Relaxed surfaces of In3Sn3Li2 (Imm2)

Miller indices refer to the conventional cell with roughly a = 4.7 Å, b = 14.2 Å, c = 6.7 Å. A slab's termination, or an adsorbate's site, needn't be the most stable one. Unless it was free, the lattice is the bulk crystal's, which may come from another functional.

A (010) slab (6 In, 4 Li and 6 Sn atoms), relaxed in r2SCAN with the first 5 atoms held:
16
Lattice="4.7124 0 0 0 6.6347 0 0 0 26.225" pbc="T T F"
In 2.356 3.353 11.835
Li 2.356 6.633 11.917
Sn 0 1.71 11.976
Sn 2.356 4.874 14.249
In 0 6.566 14.249
Sn 0 1.501 6.924
In 2.356 2.867 7.634
In 0 0.141 9.454
Li 0 3.369 9.506
Sn 2.356 5.081 9.486
Sn 0 1.799 16.459
Li 2.356 0.028 16.573
In 2.356 3.45 16.734
In 0 6.362 18.476
Li 0 3.281 18.973
Sn 2.356 4.959 19.256

A (031) slab (18 In, 12 Li and 18 Sn atoms), relaxed in r2SCAN with the first 22 atoms held:
48
Lattice="9.4248 0 0 2.3562 12.213 0 0 0 25.8772" pbc="T T F"
In 2.356 4.132 10.927
In 7.069 4.132 10.927
In 2.356 12.157 10.911
In 7.069 12.157 10.911
In 4.712 8.139 11.016
In 9.425 8.139 11.016
Li 4.712 10.86 12.85
Li 9.425 10.86 12.85
Li 2.356 6.757 12.895
Li 7.069 6.757 12.895
Sn 4.712 0.075 13.794
Sn 9.425 0.075 13.794
Sn 2.356 3.972 13.776
Sn 7.069 3.972 13.776
Sn 4.712 8.117 13.935
Sn 9.425 8.117 13.935
In 4.712 5.35 14.756
In 9.425 5.35 14.756
In 2.356 9.538 14.772
In 7.069 9.538 14.772
In 2.356 1.333 14.861
In 7.069 1.333 14.861
In 9.419 0.03 7.962
Li 9.427 5.453 9.208
Li 4.706 5.457 9.375
Sn 4.673 10.84 9.779
Sn 9.46 10.839 9.775
Sn 9.426 2.626 9.864
Sn 2.351 6.891 9.893
Sn 7.071 6.889 9.915
Sn 4.711 2.695 10.532
Li 2.239 1.451 11.849
Li 7.187 1.452 11.852
Li 2.364 4.162 16.629
Li 7.058 4.153 16.568
Li 7.08 12.136 16.66
Li 11.765 12.205 16.695
Sn 7.068 8.803 17.628
Sn 5.056 5.837 17.669
Sn 9.105 5.791 17.67
Sn 2.358 9.547 17.708
Sn 2.384 1.332 17.812
Sn 7.04 1.32 17.816
In 2.368 6.773 17.809
In 4.72 2.988 18.03
In 9.42 2.926 18.069
In 4.919 10.64 18.054
In 9.223 10.63 18.054

A (100) slab (15 In, 10 Li and 15 Sn atoms), relaxed in r2SCAN:
40
Lattice="6.6347 0 0 0 14.1583 0 0 0 23.7648" pbc="T T F"
Sn 1.852 7.079 6.689
Sn 1.622 2.415 6.944
Sn 1.622 11.743 6.944
Li 3.396 4.692 7.1
Li 3.396 9.467 7.1
In 0.424 0 7.749
In 0.371 4.906 7.716
In 0.371 9.252 7.716
In 3.214 2.414 9.369
In 2.976 7.079 9.433
In 3.214 11.745 9.369
Li 6.538 2.41 9.538
Li 6.538 11.748 9.538
Sn 4.864 4.85 9.572
Sn 4.864 9.309 9.572
Sn 4.794 0 9.655
In 0.004 0 11.882
Sn 1.725 2.29 11.882
In 6.583 4.633 11.882
Li 3.165 4.789 11.882
Sn 1.422 7.079 11.882
Li 3.165 9.37 11.882
In 6.583 9.525 11.882
Sn 1.725 11.868 11.882
Sn 4.794 0 14.11
Li 6.538 2.41 14.227
Sn 4.864 4.85 14.193
Sn 4.864 9.309 14.193
Li 6.538 11.748 14.227
In 2.976 7.079 14.332
In 3.214 2.414 14.396
In 3.214 11.745 14.396
In 0.424 0 16.016
In 0.371 4.906 16.049
In 0.371 9.252 16.049
Li 3.396 4.692 16.665
Li 3.396 9.467 16.665
Sn 1.622 2.415 16.821
Sn 1.622 11.743 16.821
Sn 1.852 7.079 17.076

A (101) slab (9 In, 6 Li and 9 Sn atoms), relaxed in r2SCAN with the first 8 atoms held:
24
Lattice="8.1652 0 0 -4.1099 7.0555 0 0 0 23.9838" pbc="T T F"
In 1.388 2.414 11.012
In 5.39 0.016 11.072
In -2.699 4.665 11.072
Sn 2.636 0.025 12.042
Sn -1.306 2.29 12.042
Sn 2.755 4.793 11.953
Li 4.062 2.388 12.972
Li 0.019 4.712 12.972
In 4.085 2.311 7.5
In -0.059 4.693 7.5
In 4.054 7.053 7.553
Sn 1.367 2.379 8.034
Sn 5.382 4.684 8.075
Sn 1.339 7.008 8.075
Li 6.797 2.322 9.229
Li -1.415 7.042 9.229
In 6.639 2.404 14.902
In 2.555 4.445 14.863
In -1.265 6.947 14.902
Sn 4.011 6.979 14.917
Sn 3.946 2.257 16.133
Sn -0.036 4.546 16.133
Li 5.309 4.702 16.368
Li 1.39 6.954 16.368

A (110) slab (18 In, 12 Li and 18 Sn atoms), relaxed in r2SCAN:
48
Lattice="6.6347 0 0 0 14.922 0 0 0 27.7537" pbc="T T F"
Li 3.083 10.453 7.985
Li 2.245 4.621 8.146
Sn 1.445 12.655 8.304
Sn 5.198 5.171 8.395
Sn 0.822 7.168 8.359
In 0.228 9.993 8.682
In 4.631 2.167 8.876
In 6.632 14.834 9.549
In 3.484 7.135 9.613
Sn 1.72 2.228 9.875
Sn 4.529 9.713 10.235
In 2.946 12.118 10.759
In 6.513 4.297 10.882
Li 6.402 12.007 10.881
Li 3.231 4.473 11.063
Sn 1.246 6.719 11.53
Sn 4.739 14.18 11.723
Li 6.61 1.527 12.285
In 3.187 1.571 12.321
In 6.398 9.048 12.403
Li 3.015 8.857 12.499
Sn 1.512 11.284 13.126
Sn 4.907 3.763 13.214
In 3.116 5.973 13.801
In 6.433 13.433 13.952
Sn 1.589 0.722 14.54
Sn 4.83 8.123 14.628
Li 6.333 10.549 15.254
In 6.505 2.914 15.433
In 3.08 10.359 15.351
Li 3.292 2.958 15.469
Sn 1.421 5.226 16.031
Sn 4.563 12.688 16.224
Li 6.548 0.011 16.691
In 3.195 0.188 16.871
Li 3.084 7.399 16.873
In 6.264 7.289 16.995
Sn 1.212 9.693 17.518
Sn 5.037 2.257 17.879
In 0.166 12.272 18.141
In 3.315 4.572 18.204
In 1.314 2.317 18.877
In 3.546 9.413 19.072
Sn 4.762 6.752 19.45
Sn 4.139 12.239 19.394
Sn 1.88 14.235 19.359
Li 5.563 14.786 19.608
Li 6.4 8.953 19.769
